Relaxed structures: P-3m1 Ge2Sb2Te5(0001) on F-43m GaSb(111)A

4 cells of Ge2Sb2Te5(0001) on 4 of GaSb(111)A, with [2-1-10] along [10-1]; the film is strained by +1.8% and +1.8% in the plane and −1.8% along its normal. The learned potential PET-MAD placed the film on the substrate, for up to three pairs of terminations. DFT then relaxed up to 6 Å on each side of the interface, with the rest of the substrate held and the rest of the film rigid, and the same atoms of each slab alone.

The strained slab of P-3m1 Ge2Sb2Te5(0001) alone (16 Ge, 16 Sb and 40 Te atoms), relaxed in r2SCAN+rVV10:
72
Lattice="8.6404 0 0 -4.3202 7.4828 0 0 0 44.8" pbc="T T F"
Te 2.179 3.682 6.882
Te 6.499 3.682 6.882
Te 0.019 7.423 6.882
Te 4.339 7.423 6.882
Sb 2.136 1.214 8.556
Sb 6.456 1.214 8.556
Sb -0.024 4.956 8.556
Sb 4.296 4.956 8.556
Te 0.021 2.433 10.534
Te 4.341 2.433 10.534
Te -2.139 6.174 10.534
Te 2.181 6.174 10.534
Ge 2.154 3.698 12.192
Ge 6.474 3.698 12.192
Ge -0.006 7.439 12.192
Ge 4.314 7.439 12.192
Te 2.154 1.201 13.887
Te 6.474 1.201 13.887
Te -0.006 4.942 13.887
Te 4.314 4.942 13.887
Ge -0.006 2.45 15.582
Ge 4.314 2.45 15.582
Ge -2.166 6.192 15.582
Ge 2.154 6.192 15.582
Te 2.154 3.695 17.215
Te 6.474 3.695 17.215
Te -0.006 7.436 17.215
Te 4.314 7.436 17.215
Sb 2.154 1.202 19.209
Sb 6.474 1.202 19.209
Sb -0.007 4.943 19.209
Sb 4.314 4.943 19.209
Te -0.006 2.448 20.877
Te 4.314 2.448 20.877
Te -2.166 6.189 20.877
Te 2.154 6.189 20.877
Te 2.154 3.696 23.921
Te 6.474 3.696 23.921
Te -0.007 7.437 23.921
Te 4.314 7.437 23.921
Sb 2.153 1.202 25.589
Sb 6.473 1.202 25.589
Sb -0.007 4.944 25.589
Sb 4.313 4.944 25.589
Te -0.006 2.448 27.583
Te 4.314 2.448 27.583
Te -2.167 6.19 27.583
Te 2.154 6.19 27.583
Ge 2.154 3.698 29.217
Ge 6.474 3.698 29.217
Ge -0.006 7.439 29.217
Ge 4.314 7.439 29.217
Te 2.154 1.201 30.912
Te 6.474 1.201 30.912
Te -0.006 4.942 30.912
Te 4.314 4.942 30.912
Ge -0.006 2.45 32.607
Ge 4.314 2.45 32.607
Ge -2.166 6.192 32.607
Ge 2.154 6.192 32.607
Te 2.156 3.697 34.244
Te 6.476 3.697 34.244
Te -0.004 7.438 34.244
Te 4.316 7.438 34.244
Sb 2.159 1.206 36.228
Sb 6.479 1.206 36.228
Sb -0.001 4.947 36.228
Sb 4.319 4.947 36.228
Te -0.002 2.449 37.899
Te 4.318 2.449 37.899
Te -2.162 6.191 37.899
Te 2.158 6.191 37.899

The interface (28 Ga, 16 Ge, 44 Sb and 40 Te atoms), relaxed in r2SCAN+rVV10:
128
Lattice="8.6404 0 0 -4.3202 7.4828 0 0 0 71.68" pbc="T T F"
Sb 4.328 2.41 7.379
Sb -2.087 6.268 7.384
Sb 2.109 6.266 7.389
Ga 2.681 4.026 8.607
Ga 5.975 4.029 8.607
Ga 4.331 6.895 8.609
Ga 0.008 7.478 8.581
Sb 0.008 0.006 11.201
Sb -2.148 3.733 11.202
Sb 2.162 3.735 11.202
Sb 0.007 7.478 11.228
Ga 2.177 1.242 12.096
Ga 6.477 1.24 12.095
Ga 0.006 4.994 12.095
Ga 4.328 4.988 12.111
Sb 2.16 1.247 14.753
Sb 6.48 1.247 14.753
Sb 0 4.989 14.753
Sb 4.32 4.989 14.753
Ga 0 2.494 15.635
Ga 4.32 2.494 15.635
Ga -2.16 6.236 15.635
Ga 2.16 6.236 15.635
Sb 0 2.494 18.28
Sb 4.32 2.494 18.28
Sb -2.16 6.236 18.28
Sb 2.16 6.236 18.28
Ga 0 0 19.162
Ga 4.32 0 19.162
Ga -2.16 3.741 19.162
Ga 2.16 3.741 19.162
Sb 0 0 21.808
Sb 4.32 0 21.808
Sb -2.16 3.741 21.808
Sb 2.16 3.741 21.808
Ga 2.16 1.247 22.69
Ga 6.48 1.247 22.69
Ga 0 4.989 22.69
Ga 4.32 4.989 22.69
Sb 2.16 1.247 25.335
Sb 6.48 1.247 25.335
Sb 0 4.989 25.335
Sb 4.32 4.989 25.335
Ga 4.334 2.503 26.089
Ga -0.009 2.499 26.211
Ga -2.162 6.23 26.222
Ga 2.147 6.232 26.354
Sb 4.64 2.707 28.648
Sb -0.132 2.63 28.868
Sb -2.095 6.142 28.886
Sb 2.058 6.209 29.137
Ga 0.029 0.044 29.266
Ga 4.174 0.311 29.609
Ga 2.295 3.51 29.55
Ga -2.165 3.804 30.505
Sb 2.553 1.545 31.459
Te 0.048 2.656 33.34
Te 4.419 2.65 33.317
Te -2.095 6.338 33.344
Te 2.219 6.376 33.332
Sb 0.033 0.159 35.022
Sb 4.377 0.18 35.045
Sb 2.22 3.915 35.027
Sb -1.941 4.001 35.11
Te 6.512 1.341 37.028
Te 2.204 1.378 37.021
Te 0.042 5.118 37.036
Te 4.348 5.125 37.029
Ge 0.03 2.643 38.683
Ge 4.35 2.643 38.683
Ge -2.13 6.384 38.683
Ge 2.19 6.384 38.683
Te 0.03 0.146 40.378
Te 4.35 0.146 40.378
Te -2.131 3.887 40.378
Te 2.19 3.887 40.378
Ge 2.19 1.395 42.073
Ge 6.51 1.395 42.073
Ge 0.03 5.137 42.073
Ge 4.35 5.137 42.073
Te 0.03 2.64 43.706
Te 4.35 2.64 43.706
Te -2.13 6.382 43.706
Te 2.19 6.382 43.706
Sb 0.029 0.147 45.7
Sb 4.349 0.147 45.7
Sb -2.131 3.889 45.7
Sb 2.189 3.889 45.7
Te 2.19 1.393 47.368
Te 6.51 1.393 47.368
Te 0.03 5.134 47.368
Te 4.35 5.134 47.368
Te 0.029 2.641 50.412
Te 4.349 2.641 50.412
Te -2.131 6.382 50.412
Te 2.189 6.382 50.412
Sb 0.029 0.148 52.08
Sb 4.349 0.148 52.08
Sb -2.131 3.889 52.08
Sb 2.189 3.889 52.08
Te 2.189 1.393 54.074
Te 6.51 1.393 54.074
Te 0.029 5.135 54.074
Te 4.35 5.135 54.074
Ge 0.03 2.643 55.708
Ge 4.35 2.643 55.708
Ge -2.13 6.384 55.708
Ge 2.19 6.384 55.708
Te 0.03 0.146 57.403
Te 4.35 0.146 57.403
Te -2.131 3.887 57.403
Te 2.19 3.887 57.403
Ge 2.19 1.395 59.098
Ge 6.51 1.395 59.098
Ge 0.03 5.137 59.098
Ge 4.35 5.137 59.098
Te 0.032 2.642 60.735
Te 4.352 2.642 60.735
Te -2.128 6.383 60.735
Te 2.192 6.383 60.735
Sb 0.035 0.151 62.719
Sb 4.355 0.151 62.719
Sb -2.125 3.892 62.719
Sb 2.195 3.892 62.719
Te 2.194 1.395 64.39
Te 6.514 1.395 64.39
Te 0.034 5.136 64.39
Te 4.354 5.136 64.39
